Relaxed surfaces of AgGaO2 (Pna21)

Miller indices refer to the conventional cell with roughly a = 5.6 Å, b = 7.2 Å, c = 5.5 Å. A slab's termination, or an adsorbate's site, needn't be the most stable one. Unless it was free, the lattice is the bulk crystal's, which may come from another functional.

A (110) slab (24 Ag, 24 Ga and 48 O atoms), relaxed in r2SCAN with the first 34 atoms held:
96
Lattice="9.0491 0 0 0 11.0073 0 0 0 27.5296" pbc="T T F"
Ag 4.493 2.78 11.577
Ag 4.493 8.284 11.577
Ag 0.288 0.029 11.99
Ag 0.288 5.532 11.99
O 0.732 3.184 12.132
O 0.732 8.687 12.132
O 7.102 0.432 12.571
O 7.102 5.935 12.571
Ag 7.546 2.78 12.712
Ag 7.546 8.284 12.712
Ag 3.341 0.029 13.126
Ag 3.341 5.532 13.126
O 3.365 3.184 13.592
O 3.365 8.687 13.592
Ga 1.575 2.762 13.721
Ga 1.575 8.265 13.721
O 1.407 0.95 14.011
O 1.407 6.454 14.011
Ga 6.523 0.01 14.27
Ga 6.523 5.513 14.27
O 6.199 3.702 14.359
O 6.199 9.205 14.359
O 5.012 0.95 14.721
O 5.012 6.454 14.721
Ga 4.688 2.762 14.809
Ga 4.688 8.265 14.809
O 0.755 3.702 15.068
O 0.755 9.205 15.068
Ga 0.587 0.01 15.359
Ga 0.587 5.513 15.359
O 7.846 0.432 15.488
O 7.846 5.935 15.488
Ag 7.87 2.78 15.953
Ag 7.87 8.284 15.953
O 6.443 3.163 7.717
O 6.53 8.575 7.662
Ag 4.932 4.554 7.776
Ag 1.667 7.371 7.837
Ag 5.078 10.029 7.791
Ag 4.898 1.793 7.86
Ag 4.892 7.304 7.86
O 3.498 0.316 8.106
O 3.336 5.929 8.128
Ag 8.982 5.355 9.056
O 0.148 8.578 9.081
Ag 8.984 10.872 9.098
O 0.037 3.16 9.194
Ga 7.289 2.788 9.306
Ga 7.342 8.274 9.276
O 7.136 0.978 9.653
O 7.165 6.486 9.669
Ga 3.131 5.465 9.937
Ga 3.153 10.997 9.874
O 2.881 3.679 10.109
O 2.896 9.187 10.078
O 1.659 0.934 10.402
Ga 1.343 2.754 10.403
O 1.672 6.461 10.465
Ga 1.382 8.287 10.47
O 6.489 3.703 10.721
O 6.577 9.209 10.687
Ga 6.282 0.009 10.943
Ga 6.287 5.515 10.946
O 4.489 0.407 11.118
O 4.5 5.958 11.09
Ag 3.62 0.013 16.277
Ag 3.604 5.536 16.264
O 4.095 3.181 16.54
O 4.132 8.705 16.533
O 1.414 0.415 16.986
Ag 1.802 2.753 16.983
O 1.398 5.833 17.009
Ag 1.887 8.198 17.013
Ag 6.624 0.128 17.401
Ag 6.712 5.591 17.41
O 6.704 3.285 17.986
O 6.742 8.838 17.995
Ga 4.928 2.808 18.14
Ga 4.968 8.322 18.138
O 4.941 6.517 18.458
O 4.869 1.022 18.566
Ga 8.186 2.603 18.709
Ga 8.23 8.15 18.718
Ga 0.79 10.978 18.697
Ga 0.787 5.541 18.762
O 0.624 9.167 18.774
O 0.491 3.721 18.975
O 8.308 0.883 19.09
O 8.281 6.427 19.096
Ga 3.746 5.532 19.319
Ga 3.735 10.871 19.334
O 4.234 3.817 19.506
O 4.186 9.196 19.505
O 2.142 0.475 19.851
Ag 2.335 2.687 19.91
O 2.149 5.967 19.876

A (100) slab (8 Ag, 8 Ga and 16 O atoms), relaxed in r2SCAN:
32
Lattice="5.5037 0 0 0 7.1645 0 0 0 23.981" pbc="T T F"
O 5.055 5.99 7.115
Ag 2.887 6.379 7.58
Ag 5.331 0.837 7.725
O 4.633 2.97 7.675
O 1.85 4.294 7.935
Ga 2.893 2.863 8.057
Ga 0.016 4.565 8.078
O 2.222 1.28 8.572
O 5.068 4.728 9.902
Ga 2.704 0.807 10.321
O 4.519 0.549 10.423
Ag 2.746 4.416 10.462
Ag 5.408 2.622 10.754
O 1.785 6.476 10.82
Ga 5.461 6.221 10.902
O 2.262 2.313 11.304
O 5.013 5.895 12.677
Ga 2.709 2.638 13.079
O 4.536 2.893 13.161
Ag 2.656 6.205 13.227
Ag 5.497 0.834 13.519
O 1.767 4.132 13.558
Ga 5.456 4.389 13.66
O 2.316 1.146 14.079
O 4.974 4.862 15.409
Ga 2.768 0.982 15.903
Ga 0.142 6.445 15.924
O 4.602 0.711 16.046
Ag 2.579 4.419 16.256
O 1.882 6.552 16.306
Ag 0.135 2.797 16.401
O 2.303 2.407 16.866

A (110) slab (12 Ag, 12 Ga and 24 O atoms), relaxed in r2SCAN with the first 16 atoms held:
48
Lattice="5.5037 0 0 0 9.0491 0 0 0 27.0642" pbc="T T F"
Ag 2.723 4.493 11.577
Ag 5.475 0.288 11.99
O 2.32 0.732 12.132
O 5.072 7.102 12.571
Ag 2.723 7.546 12.712
Ag 5.475 3.341 13.126
O 2.32 3.365 13.592
Ga 2.742 1.575 13.721
O 4.554 1.407 14.011
Ga 5.494 6.523 14.27
O 1.802 6.199 14.359
O 4.554 5.012 14.721
Ga 2.742 4.688 14.809
O 1.802 0.755 15.068
Ga 5.494 0.587 15.359
O 5.072 7.846 15.488
Ag 0.89 5.035 7.725
O 2.383 6.488 7.663
Ag 3.623 1.695 7.842
Ag 3.646 4.832 7.834
O 5.098 3.341 8.086
O 2.448 0.137 9.076
Ag 0.189 8.988 9.075
Ga 2.748 7.317 9.253
O 4.544 7.187 9.641
Ga 0.046 3.159 9.898
O 1.846 2.882 10.017
O 4.573 1.677 10.423
Ga 2.745 1.37 10.478
O 1.81 6.568 10.667
Ga 0.001 6.316 10.943
O 5.079 4.522 11.048
Ag 2.749 7.864 15.82
Ag 5.448 3.623 16.356
O 2.284 4.145 16.515
O 5.078 1.412 16.952
Ag 2.751 1.947 17.131
Ag 5.451 6.672 17.46
O 2.263 6.764 17.891
Ga 2.677 4.969 18.145
O 4.483 4.877 18.427
O 1.787 0.595 18.745
Ga 5.471 0.836 18.714
Ga 2.864 8.252 18.691
O 4.595 8.313 19.026
Ga 0.044 3.744 19.347
O 1.708 4.284 19.487
O 4.894 2.178 19.77

A (320) slab (28 Ag, 28 Ga and 56 O atoms), relaxed in r2SCAN with the first 48 atoms held:
112
Lattice="5.5037 0 0 0 24.1702 0 0 0 26.224" pbc="T T F"
O 2.32 14.049 10.697
O 4.554 24.16 10.74
Ga 2.742 5.691 10.773
Ag 2.723 17.849 10.831
Ga 2.742 23.826 10.769
Ag 2.723 11.746 10.863
O 4.554 5.473 11.028
O 2.32 7.475 10.97
O 1.802 4.641 11.95
O 5.072 2.639 12.008
Ag 5.475 16.435 12.147
Ag 5.475 22.538 12.116
Ga 5.494 4.423 12.205
O 1.802 10.123 12.238
Ga 5.494 10.458 12.209
O 5.072 20.234 12.281
O 2.32 22.949 12.335
Ga 2.742 8.555 12.408
O 4.554 8.89 12.379
Ga 2.742 14.59 12.412
Ag 2.723 2.578 12.47
Ag 2.723 20.645 12.501
O 2.32 16.374 12.609
O 4.554 14.372 12.667
O 5.072 11.538 13.646
O 1.802 13.54 13.588
Ag 5.475 1.164 13.785
Ag 5.475 7.267 13.754
Ga 5.494 13.322 13.844
Ga 5.494 19.357 13.848
O 5.072 4.964 13.92
O 1.802 19.023 13.876
O 2.32 7.678 13.974
Ga 2.742 17.455 14.046
O 4.554 17.789 14.017
Ag 2.723 5.375 14.14
Ag 2.723 11.478 14.108
Ga 2.742 23.49 14.05
O 2.32 1.104 14.247
O 4.554 23.272 14.305
O 1.802 22.44 15.227
O 5.072 20.438 15.285
Ag 5.475 10.064 15.424
Ag 5.475 16.167 15.393
O 1.802 3.752 15.515
Ga 5.494 4.086 15.486
Ga 5.494 22.222 15.482
O 5.072 13.863 15.559
O 2.181 7.627 6.988
O 5.138 17.457 7.235
Ag 3.711 18.937 7.244
Ag 0.968 19.042 7.21
O 4.946 6.199 7.306
O 2.377 20.508 7.356
Ga 0.527 7.577 7.634
Ga 3.247 6.393 7.737
O 4.705 11.708 7.658
Ag 0.153 13.898 7.67
O 2.413 13.77 7.754
Ga 3.009 12.125 8.001
O 5.256 8.887 8.587
O 1.955 10.784 8.564
Ag 0.7 4.076 8.784
Ga 0.138 10.691 8.858
Ga 5.502 16.838 8.916
O 5.051 2.407 8.957
O 2.31 5.487 8.961
O 1.794 16.502 9.04
Ga 2.752 15.01 9.135
Ga 2.691 21.002 9.111
O 4.571 15.227 9.152
Ag 0.119 22.606 9.218
Ag 2.946 2.545 9.284
Ag 2.994 8.852 9.281
O 2.331 22.787 9.327
O 4.491 20.7 9.389
O 1.773 19.912 10.306
O 5.055 17.881 10.377
Ga 5.476 1.563 10.532
O 1.782 1.235 10.645
Ag 5.479 7.48 10.609
O 5.095 11.204 10.552
Ag 5.488 13.607 10.574
Ga 5.467 19.687 10.557
O 4.545 2.566 15.544
Ag 2.747 14.443 15.64
Ga 2.772 2.157 15.704
Ga 2.736 8.213 15.704
O 2.343 16.663 15.695
O 2.258 9.986 15.933
O 4.524 8.132 16.106
Ag 2.702 20.65 16.12
Ga 0.115 6.86 16.696
O 5.094 5.196 16.943
O 1.831 7.227 16.947
Ga 2.947 11.361 16.853
Ag 2.835 5.048 17.059
Ag 0.314 19.397 17.129
Ga 0.054 13.03 17.157
O 4.651 11.448 17.316
O 1.864 12.703 17.292
O 5.176 22.612 17.263
Ag 1 0.037 17.408
O 2.438 1.511 17.385
Ga 2.832 17.45 17.351
Ag 3.761 24.088 17.412
O 4.663 17.201 17.576
O 2.45 19.152 17.641
Ga 0.237 15.961 18.216
O 5.239 14.249 18.499
Ag 2.995 14.362 18.542
O 1.941 16.308 18.557

A (210) slab (16 Ag, 16 Ga and 32 O atoms), relaxed in r2SCAN with the first 26 atoms held:
64
Lattice="5.5037 0 0 0 15.3583 0 0 0 24.1405" pbc="T T F"
O 4.554 2.452 10.076
O 2.32 4.449 10.232
O 5.072 8.322 10.318
Ag 5.475 10.63 10.399
Ag 2.723 8.707 10.58
O 2.32 11.015 10.661
O 5.072 14.888 10.747
O 1.802 1.527 10.903
Ga 5.494 1.283 11.134
Ag 2.723 14.779 11.2
Ga 2.742 5.37 11.776
O 4.554 5.706 11.783
O 1.802 6.947 11.774
Ga 5.494 7.283 11.782
Ga 2.742 11.37 12.424
Ag 5.475 13.232 12.357
O 4.554 11.126 12.654
O 2.32 13.123 12.81
O 5.072 1.638 12.897
Ag 5.475 3.946 12.977
Ag 2.723 2.023 13.159
O 2.32 4.331 13.24
O 5.072 8.204 13.326
O 1.802 10.201 13.482
Ga 5.494 9.957 13.712
Ag 2.723 8.095 13.779
O 4.611 9.045 7.517
Ag 0.104 11.109 7.575
O 5.166 14.827 7.58
Ag 3.725 0.924 7.701
Ag 0.981 1.052 7.713
O 2.368 11.067 7.712
Ga 2.891 9.364 7.821
O 2.404 2.499 8.019
O 5.111 6.09 8.136
O 1.831 8.02 8.3
Ag 2.901 5.869 8.51
Ga 0 7.774 8.545
Ga 2.732 12.132 9.202
O 4.551 12.396 9.235
Ga 0.002 13.984 9.167
Ag 5.344 4.341 9.288
O 1.794 13.651 9.308
Ga 2.729 2.711 9.815
Ga 5.425 0.525 14.339
O 1.727 0.215 14.386
Ga 2.644 13.959 14.423
O 4.446 14.362 14.418
Ag 5.481 6.575 14.799
Ga 2.719 4.714 15.008
O 4.502 4.639 15.458
O 2.254 6.45 15.512
O 5.026 10.017 15.53
Ag 0.063 12.708 15.489
Ga 0.075 3.241 15.736
Ag 3.262 11.239 15.831
O 5.041 1.557 15.861
O 2.165 12.984 15.885
Ag 2.784 1.475 15.973
O 1.783 3.581 16.103
Ga 3.071 7.635 16.588
Ga 0.313 8.85 16.632
O 2.014 8.983 17.1
O 4.723 7.574 17.243

A (210) slab (32 Ag, 32 Ga and 64 O atoms), relaxed in r2SCAN with the first 52 atoms held:
128
Lattice="5.5037 0 0 0 30.7167 0 0 0 24.7234" pbc="T T F"
Ga 2.742 11.37 10.428
Ga 2.742 26.728 10.428
O 4.554 11.126 10.659
O 4.554 26.485 10.659
O 2.32 13.123 10.815
O 2.32 28.481 10.815
O 5.072 1.638 10.901
O 5.072 16.996 10.901
Ag 5.475 3.946 10.982
Ag 5.475 19.304 10.982
Ag 2.723 2.023 11.163
O 2.32 4.331 11.244
Ag 2.723 17.381 11.163
O 2.32 19.689 11.244
O 5.072 8.204 11.33
O 5.072 23.562 11.33
O 1.802 10.201 11.486
O 1.802 25.559 11.486
Ga 5.494 9.957 11.717
Ga 5.494 25.315 11.717
Ag 2.723 8.095 11.783
Ag 2.723 23.453 11.783
O 1.802 0.263 12.357
Ga 5.494 0.598 12.365
Ga 2.742 14.044 12.359
O 4.554 14.38 12.366
O 1.802 15.621 12.357
Ga 5.494 15.957 12.365
Ga 2.742 29.402 12.359
O 4.554 29.738 12.366
Ag 5.475 6.548 12.94
Ag 5.475 21.906 12.94
Ga 2.742 4.686 13.007
Ga 2.742 20.044 13.007
O 4.554 4.442 13.237
O 4.554 19.8 13.237
O 2.32 6.439 13.393
O 2.32 21.797 13.393
O 5.072 10.312 13.479
O 5.072 25.67 13.479
Ag 5.475 12.62 13.56
Ag 5.475 27.978 13.56
Ag 2.723 10.697 13.742
Ag 2.723 26.055 13.742
O 2.32 13.005 13.823
O 2.32 28.363 13.823
O 5.072 1.519 13.909
O 5.072 16.878 13.909
O 1.802 3.516 14.065
O 1.802 18.874 14.065
Ga 5.494 3.272 14.295
Ga 5.494 18.631 14.295
O 2.044 29.116 6.94
O 4.841 27.693 7.107
Ga 3.131 27.827 7.533
Ga 0.395 29.05 7.599
O 4.586 2.382 8.04
Ag 0.079 4.545 8.149
O 4.6 17.704 8.095
O 5.154 8.152 8.152
Ag 0.088 19.74 8.177
O 2.336 4.428 8.294
Ag 3.713 9.612 8.282
Ag 0.971 9.744 8.302
O 2.352 19.71 8.275
O 4.944 23.693 8.27
Ag 0.544 25.431 8.298
Ga 2.885 2.754 8.409
Ga 2.877 17.999 8.395
O 2.397 11.187 8.623
O 2.303 26.66 8.609
O 1.814 1.351 8.723
O 5.087 14.754 8.683
Ag 2.837 23.942 8.652
O 5.106 30.218 8.7
O 1.816 16.674 8.896
Ga 0.024 1.269 9.143
Ag 2.89 14.474 9.066
Ga 5.487 16.42 9.131
Ag 2.827 30.131 9.356
Ga 5.424 22.699 9.717
Ga 2.719 5.481 9.816
O 4.539 5.722 9.796
Ga 5.491 7.328 9.752
Ag 5.367 12.997 9.841
Ga 2.703 20.76 9.769
O 4.508 21.094 9.774
O 1.724 22.296 9.752
O 1.782 6.993 9.856
Ag 5.486 28.552 10.517
Ag 2.734 16.807 14.207
Ag 2.615 1.646 14.883
O 4.534 7.65 14.867
O 1.787 8.92 14.928
Ga 5.471 9.162 14.908
O 1.757 24.265 14.949
Ga 2.74 7.314 14.972
Ga 2.672 22.66 15.007
O 4.476 23.063 14.971
Ga 5.455 24.599 14.954
Ag 0.076 15.229 15.367
Ga 2.775 13.374 15.58
Ga 2.735 28.939 15.592
Ag 0.138 0.169 15.657
O 4.568 28.685 15.827
O 4.566 13.291 16.001
O 2.354 15.141 16.024
O 2.335 30.605 16.041
O 5.149 3.456 16.1
O 5.055 18.7 16.115
Ag 0.085 21.417 16.071
Ga 0.134 11.888 16.314
Ga 0.125 27.36 16.328
Ag 3.722 4.899 16.421
Ag 0.962 5.031 16.441
O 5.088 10.214 16.429
Ag 3.296 19.928 16.426
O 5.104 25.649 16.448
O 2.192 21.666 16.453
Ag 2.84 25.619 16.546
O 2.402 6.49 16.572
Ag 2.831 10.098 16.575
O 1.848 27.655 16.628
O 1.834 12.261 16.683
Ga 3.146 16.309 17.125
Ga 0.379 17.532 17.191
O 2.089 17.666 17.616
O 4.796 16.243 17.784
